Relaxed structures from a DFT study of an O vacancy near the interface of monoclinic ZrO2(001) on amorphous SiO2

They can include metastable forms and reference structures, such as a clean host or a free molecule. Learned potentials proposed many of the starting structures, and made any amorphous part.

A periodic cell (O355Si78Zr100, charge -1, net moment 1 μB), relaxed in HSE06:
533
Lattice="11.6852 11.6515 0 -11.4247 11.6515 0 0 0 26.6745" pbc="T T T"
O 0.55 4.127 0.093
O 2.893 8.716 0.124
O -3.534 8.905 0.122
O 8.02 8.905 0.124
O -8.058 11.429 0.108
O 3.494 11.429 0.103
O -0.813 13.5 0.15
O 0.677 15.78 0.095
O 3.025 20.369 0.131
O -0.942 1.848 0.15
O 1.181 6.815 0.226
O 1.316 18.467 0.239
O -5.179 15.843 0.356
O 6.373 15.844 0.354
O 0.597 9.392 0.527
O -8.616 13.96 0.544
O 2.936 13.961 0.54
O 0.727 21.043 0.537
O -1.821 5.358 0.554
O -1.693 17.01 0.555
Zr -5.792 11.497 0.69
Zr 5.761 11.496 0.691
O -3.905 11.934 0.652
O 7.648 11.931 0.658
O -6.092 7.098 0.824
O 5.459 7.095 0.83
Zr 3.538 6.833 1.024
Zr -1.467 9.085 1.005
Zr 3.673 18.485 1.026
Zr -1.338 20.736 1.011
Zr 0.812 2.258 1.279
Zr -3.713 4.521 1.287
Zr 0.941 13.91 1.279
Zr -3.582 16.172 1.29
Zr 9.331 12.45 1.444
Zr -2.225 12.451 1.443
Zr -6.631 14.875 1.435
Zr 4.921 14.876 1.431
Zr 0.143 5.644 1.62
Zr -9.113 10.194 1.59
Zr 2.44 10.193 1.583
Zr 0.272 17.295 1.625
Zr -4.685 8.056 1.698
Zr 6.869 8.053 1.7
O 3.68 4.929 1.8
O -10.203 11.982 1.82
O 1.35 11.983 1.816
O 3.81 16.584 1.803
O -5.631 9.822 1.913
O 5.922 9.82 1.911
O -3.028 14.364 1.856
O 8.524 14.364 1.851
O -0.818 7.424 2.042
O -0.687 19.074 2.048
O -1.353 10.793 2.431
O 10.203 10.793 2.436
O -5.914 13.125 2.394
O 5.642 13.128 2.392
O -3.755 6.224 2.491
O -3.625 17.875 2.494
O 0.919 3.825 2.584
O -8.24 8.455 2.612
O 3.315 8.459 2.605
O 1.048 15.476 2.586
O -2.853 8.737 2.746
O 8.701 8.736 2.748
O -0.627 1.763 2.787
O 1.752 6.332 2.816
O -7.65 11.056 2.821
O 3.906 11.058 2.813
O -0.497 13.413 2.786
O 1.877 17.98 2.832
O -5.054 15.694 2.873
O 6.5 15.697 2.872
O -1.134 5.175 3.261
O 1.262 9.832 3.292
O -3.224 12.222 3.318
O 8.336 12.225 3.322
O -7.856 14.532 3.269
O 3.697 14.531 3.264
O -1.008 16.823 3.262
O 1.394 21.482 3.301
O -5.613 7.658 3.528
O 5.944 7.66 3.533
Zr 2.66 4.663 3.743
Zr -11.194 11.667 3.708
Zr 0.361 11.666 3.704
Zr -4.209 13.973 3.749
Zr 7.346 13.973 3.744
Zr 2.79 16.311 3.748
Zr -1.971 7.043 3.753
Zr -6.663 9.441 3.791
Zr 4.891 9.441 3.788
Zr -1.843 18.693 3.757
Zr -2.809 10.401 4.128
Zr 8.747 10.399 4.131
Zr -7.415 12.727 4.065
Zr 4.14 12.724 4.06
Zr -0.6 3.397 4.201
Zr -5.177 5.75 4.208
Zr 1.797 8.017 4.161
Zr -0.473 15.047 4.202
Zr -5.047 17.399 4.212
Zr 1.928 19.667 4.168
O 2.093 12.447 4.45
O -2.613 3.068 4.548
O 4.375 5.432 4.512
O -4.828 10.116 4.5
O 6.728 10.123 4.493
O -9.462 12.447 4.454
O 4.505 17.082 4.518
O -0.223 7.621 4.598
O -2.482 14.711 4.557
O -0.09 19.266 4.606
O 1.315 3.679 5.144
O -3.276 5.996 5.149
O -0.93 10.664 5.073
O 10.629 10.662 5.078
O -5.523 12.996 5.07
O 6.032 12.999 5.066
O 1.443 15.332 5.143
O -7.883 8.335 5.197
O 3.667 8.336 5.187
O -3.145 17.646 5.151
O -0.291 1.486 5.386
O 2.102 6.128 5.428
O -2.502 8.455 5.411
O -7.113 10.812 5.391
O 4.443 10.814 5.386
O -0.159 13.136 5.386
O -4.743 15.464 5.432
O 6.812 15.463 5.434
O 2.238 17.778 5.449
O -2.369 20.106 5.41
O 1.376 9.061 5.939
O -7.8 13.723 5.945
O 3.755 13.731 5.937
O 1.51 20.712 5.949
O -0.972 4.434 5.994
O -3.202 11.415 5.956
O 8.357 11.405 5.963
O -0.84 16.087 5.995
O 6.01 6.649 6.092
O -5.546 6.66 6.087
Zr 1.617 1.756 6.344
Zr 6.348 11.042 6.347
Zr -5.208 11.053 6.347
Zr 1.745 13.403 6.341
Zr -2.998 4.092 6.398
Zr 3.963 6.41 6.421
Zr -0.601 8.688 6.392
Zr -2.872 15.742 6.41
Zr 4.1 18.059 6.427
Zr -0.472 20.338 6.394
Zr -1.44 12.08 6.75
Zr 0.79 5.111 6.828
Zr -3.788 7.412 6.828
Zr -8.415 9.74 6.787
Zr 3.137 9.737 6.786
Zr 10.119 12.078 6.75
Zr -6.063 14.437 6.767
Zr 5.492 14.425 6.754
Zr 0.912 16.76 6.83
Zr -3.661 19.062 6.832
O -4.764 9.203 7.146
O 6.782 9.196 7.13
O -9.379 11.544 7.085
O 2.173 11.548 7.078
O 4.413 4.579 7.184
O -2.349 13.92 7.193
O 9.19 13.915 7.177
O 4.549 16.228 7.186
O -0.142 6.913 7.266
O 0.006 18.57 7.281
O -0.597 10.374 7.672
O -5.183 12.713 7.696
O 6.379 12.717 7.692
O -0.461 22.023 7.678
O 1.653 3.395 7.759
O -2.928 5.714 7.805
O -7.526 8.032 7.805
O 4.03 8.033 7.788
O 1.787 15.046 7.755
O -2.771 17.366 7.804
O 0.125 1.294 8.001
O 2.479 5.969 8.044
O -6.712 10.599 7.98
O 4.841 10.599 7.975
O 0.251 12.946 8.003
O -4.336 15.277 8.028
O 7.227 15.302 8.039
O -2.111 8.258 8.079
O 2.618 17.61 8.08
O -1.975 19.91 8.075
O 2.015 9.393 8.526
O 2.153 21.032 8.543
O -2.541 11.74 8.552
O 9.034 11.749 8.562
O -7.112 14.115 8.591
O 4.441 14.107 8.576
O -0.314 4.757 8.661
O -4.84 7.096 8.724
O 6.729 7.11 8.729
O -0.188 16.401 8.664
Zr -10.444 11.215 8.932
Zr 1.111 11.207 8.93
Zr 3.359 4.277 9.047
Zr -5.832 8.886 8.994
Zr 5.713 8.883 9.008
Zr -3.444 13.548 8.959
Zr 8.121 13.549 8.954
Zr 3.483 15.893 9.023
Zr -1.236 6.579 9.125
Zr -1.11 18.228 9.123
Zr -6.683 12.271 9.327
Zr 4.877 12.255 9.325
Zr 0.172 2.938 9.427
Zr -2.103 9.929 9.391
Zr 9.458 9.923 9.392
Zr 0.281 14.58 9.43
Zr -4.392 5.257 9.475
Zr 2.516 7.617 9.494
Zr -4.287 16.919 9.485
Zr 2.645 19.275 9.488
O 7.464 9.64 9.745
O -8.688 11.902 9.714
O 2.867 11.913 9.702
O -4.096 9.608 9.776
O -1.829 2.451 9.926
O 0.506 7.213 9.945
O -1.709 14.107 9.948
O -6.287 16.617 9.895
O 5.28 16.58 9.912
O 0.675 18.812 9.964
O -0.232 10.239 10.232
O -0.083 21.886 10.238
O -4.795 12.506 10.296
O 6.775 12.518 10.291
O 2.041 3.205 10.362
O -2.534 5.425 10.441
O -7.11 7.807 10.429
O 4.398 7.894 10.402
O 2.151 14.867 10.35
O -2.404 17.129 10.476
O 0.483 0.997 10.61
O 2.766 5.707 10.607
O -6.357 10.304 10.568
O 5.215 10.336 10.566
O 0.615 12.649 10.613
O -4.022 14.953 10.571
O 7.545 14.974 10.578
O 3.003 17.287 10.675
O -1.791 7.974 10.795
O -1.625 19.647 10.772
O 2.099 8.938 11.141
O -7.067 13.284 11.122
O 4.491 13.291 11.105
O 2.257 20.567 11.144
O 9.041 11.025 11.195
O -2.522 11.051 11.179
O -0.213 3.911 11.291
O -0.098 15.582 11.302
Zr -2.252 3.663 11.638
O -4.801 6.189 11.576
Zr 7.116 10.534 11.649
Zr -9.082 12.864 11.586
Zr 2.479 12.85 11.586
Zr -2.167 15.348 11.648
Zr 4.726 5.897 11.725
Zr -4.433 10.547 11.658
Zr 4.884 17.619 11.674
Zr 0.111 8.332 11.756
Zr -5.247 13.885 11.845
Zr 6.314 13.874 11.827
Zr 0.256 19.969 11.756
Zr -7.677 9.541 11.938
Zr 3.873 9.505 11.922
Zr -0.726 11.642 11.886
Zr 10.837 11.623 11.884
Zr 1.609 4.643 12.07
Zr 1.698 16.277 12.068
O 7.535 8.775 12.349
O -3.958 8.841 12.43
O -8.503 11.224 12.386
O 3.057 11.22 12.363
Zr -2.925 18.748 12.431
Zr -3.077 7.107 12.454
O 5.176 15.527 12.542
O 1.451 6.953 12.609
O -6.363 15.474 12.648
O 1.615 18.582 12.606
O -0.482 9.928 12.737
O -0.334 21.561 12.742
O 2.567 2.89 12.912
O -4.186 12.339 12.938
O 7.38 12.336 12.926
O -1.729 13.281 12.902
O 9.828 13.291 12.883
O 2.706 14.563 12.899
O -7.536 7.78 13.049
O -2.131 4.984 13.142
O 3.967 7.826 13.104
O -6.052 10.578 13.144
O 5.504 10.604 13.134
O -3.739 14.735 13.093
O 7.811 14.739 13.087
O -1 7.125 13.248
O -10.737 12.263 13.219
O 0.82 12.272 13.224
O -1.974 16.597 13.19
O -0.834 18.735 13.216
O 3.448 17.1 13.313
O 3.255 5.453 13.356
Si 2.698 6.955 13.636
O 4.93 13.257 13.645
Si -7.409 14.702 13.629
Si 4.165 14.767 13.583
Si 2.867 18.587 13.622
O 0.467 4.828 13.66
O -6.664 13.193 13.686
Si -3.132 13.36 13.707
Si 8.423 13.364 13.694
O 0.635 16.467 13.699
Si -0.88 5.626 13.972
Si -0.724 17.26 13.99
O 1.567 9.878 14.322
Si -6.375 11.66 14.299
Si 5.176 11.705 14.266
O 1.725 21.518 14.314
O -3.407 7.014 14.446
O -3.246 18.68 14.425
Si -10.723 11.332 14.525
Si 0.806 11.341 14.531
O 2.244 7.448 15.121
O -7.599 11.064 15.133
O -0.7 11.079 15.123
O 10.888 11.068 15.132
O 3.916 11.172 15.085
O -7.538 15.156 15.131
O 4.087 15.214 15.09
O 2.435 19.102 15.102
O -3.237 13.339 15.333
O 8.328 13.336 15.321
O 6.26 11.9 15.438
O -5.28 11.873 15.456
O -1.043 5.405 15.576
Si 1.614 8.859 15.596
O -0.877 17.075 15.596
Si 1.751 20.492 15.582
O -2.49 9.159 15.68
O 9.064 9.173 15.684
O -9.893 12 15.767
O 1.616 11.999 15.794
Si -3.227 7.711 15.871
Si -3.091 19.368 15.857
O 0.211 20.352 16.033
O 0.086 8.751 16.098
Si -1.111 9.856 16.112
Si -0.961 21.486 16.103
Si 2.916 11.186 16.332
Si -4.539 13.023 16.295
Si 7.023 13.03 16.283
Si -8.632 11.157 16.35
O -4.674 7.906 16.544
O 6.881 7.901 16.524
O -5.448 14.364 16.522
O 6.129 14.379 16.525
Si -6.841 15.213 16.568
Si 4.738 15.232 16.551
O -9.084 9.632 16.725
O 2.519 9.646 16.699
O 4.742 5.133 16.892
O 4.889 16.799 16.904
O -2.411 6.905 17.046
O -2.28 18.566 17.04
Si -1.184 5.86 17.116
Si -1.046 17.532 17.131
O 3.627 14.584 17.52
O 0.187 6.566 17.607
O -1.246 10.449 17.594
O 10.374 10.406 17.597
O -8.008 11.923 17.616
O 3.547 11.936 17.603
O -7.929 14.58 17.57
O 0.312 18.251 17.639
O -6.907 7.728 17.723
O 4.648 7.715 17.706
O 7.354 12.391 17.732
O -4.213 12.403 17.754
Si 6.146 8.348 17.87
Si -5.407 8.356 17.89
Si 4.224 6.175 18.023
O -5.19 9.947 18
O 6.357 9.94 17.981
Si 4.356 17.836 18.032
O -1.424 4.694 18.263
O 2.645 6.078 18.271
O -1.286 16.362 18.273
O 2.775 17.732 18.263
Si -8.359 13.29 18.418
Si 3.207 13.308 18.396
O 1.637 13.313 18.748
O 1.493 1.634 18.751
Si -4.482 11.167 18.794
Si 7.08 11.155 18.77
Si 1.191 6.432 18.855
Si 1.331 18.092 18.872
Si -1.429 10.72 19.158
Si 10.14 10.694 19.153
O -4.862 7.735 19.298
O 6.693 7.731 19.281
O 5.008 5.703 19.352
O -3.03 10.813 19.447
O 8.533 10.78 19.407
O 5.128 17.365 19.367
O -0.637 12.074 19.533
O 10.908 12.058 19.542
Si -0.755 4.405 19.744
O 1.255 7.806 19.684
O -7.45 13.347 19.734
O 4.132 13.367 19.702
O 1.417 19.458 19.71
O 0.619 5.263 19.818
Si -0.618 16.067 19.752
O 0.76 16.92 19.829
Si 0.38 1.464 19.916
O 6.019 11.505 19.939
Si 0.521 13.129 19.909
O -0.387 2.869 20.042
O -0.738 9.528 20.018
O -5.554 11.498 19.958
O -0.249 14.531 20.047
O -0.6 21.163 20.032
Si 6.177 6.469 20.145
Si -5.38 6.471 20.158
O -4.146 5.476 20.395
O -4.01 17.131 20.393
O -9.731 10.21 20.529
O 1.821 10.206 20.509
Si 0.704 9.021 20.566
Si 0.845 20.669 20.584
Si -6.594 12.443 20.748
Si 4.972 12.449 20.721
O -1.731 4.835 20.966
O -1.595 16.493 20.974
O -10.243 12.642 21.267
O 1.322 12.642 21.255
Si -3.189 5.014 21.609
O -6.041 6.869 21.592
O 5.511 6.868 21.578
Si 2.219 11.323 21.629
O -7.737 11.64 21.613
O 3.823 11.64 21.573
O -5.616 13.418 21.573
O 5.94 13.417 21.564
Si -3.056 16.671 21.61
Si -9.343 11.328 21.652
O 0.55 8.584 22.124
O -6.162 15.908 22.098
O 5.391 15.906 22.099
O 0.685 20.231 22.14
O -3.654 15.257 22.202
O 7.899 15.252 22.202
Si -5.163 14.684 22.444
Si 6.39 14.679 22.441
Si 5.088 5.761 22.682
O -3.199 6.196 22.744
Si 5.219 17.408 22.689
O -3.068 17.853 22.743
O -9.81 10.698 23.092
O 1.759 10.692 23.072
O 3.6 5.885 23.235
O 3.729 17.534 23.239
Si 0.777 9.432 23.483
Si 0.902 21.082 23.498
O -5.478 5.909 23.958
O -0.645 9.936 24.038
O -5.347 14.146 23.969
O 6.204 14.14 23.964
O -5.348 17.569 23.951
O -0.524 21.577 24.048
Si -4.066 6.657 24.054
Si -3.935 18.314 24.053
O -4.317 8.229 24.311
O 7.24 8.235 24.311
O -1.196 12.367 24.441
O 10.365 12.363 24.443
O -0.202 3.004 24.521
O 1.74 4.703 24.458
O -0.077 14.659 24.522
O 1.869 16.352 24.461
O -3.154 10.48 24.564
O 8.396 10.487 24.571
Si 3.249 5.205 24.672
O 1.36 8.502 24.67
O -7.867 13.115 24.681
O 3.686 13.114 24.678
Si 3.378 16.854 24.676
O 1.489 20.151 24.682
O -0.729 5.533 24.849
Si -1.636 10.866 24.889
Si 9.917 10.866 24.896
O -0.598 17.188 24.852
Si -6.587 14.108 24.986
Si 4.966 14.105 24.985
O -7.238 15.577 25.027
O 4.317 15.574 25.029
Si 0.356 4.387 25.16
Si 0.484 16.04 25.162
Si -0.346 1.626 25.308
Si -0.219 13.279 25.306
O -3.297 6.078 25.358
Si -4.167 9.48 25.356
Si 7.386 9.482 25.359
O -3.167 17.734 25.357
O 1.282 12.73 25.746
O 3.465 6.235 25.84
O -5.495 10.28 25.778
O 6.056 10.28 25.779
O -10.269 12.73 25.751
O 3.593 17.884 25.844
Si -1.763 6.259 25.855
Si -1.635 17.912 25.857
O -1.323 7.772 26.09
Si -8.636 12.76 26.069
Si 2.915 12.76 26.065
O -1.192 19.423 26.097
Si 1.395 8.299 26.272
Si 1.526 19.951 26.284
O -6.156 13.513 26.446
O 5.398 13.512 26.445
O -1.498 10.848 26.506
O 10.056 10.849 26.512
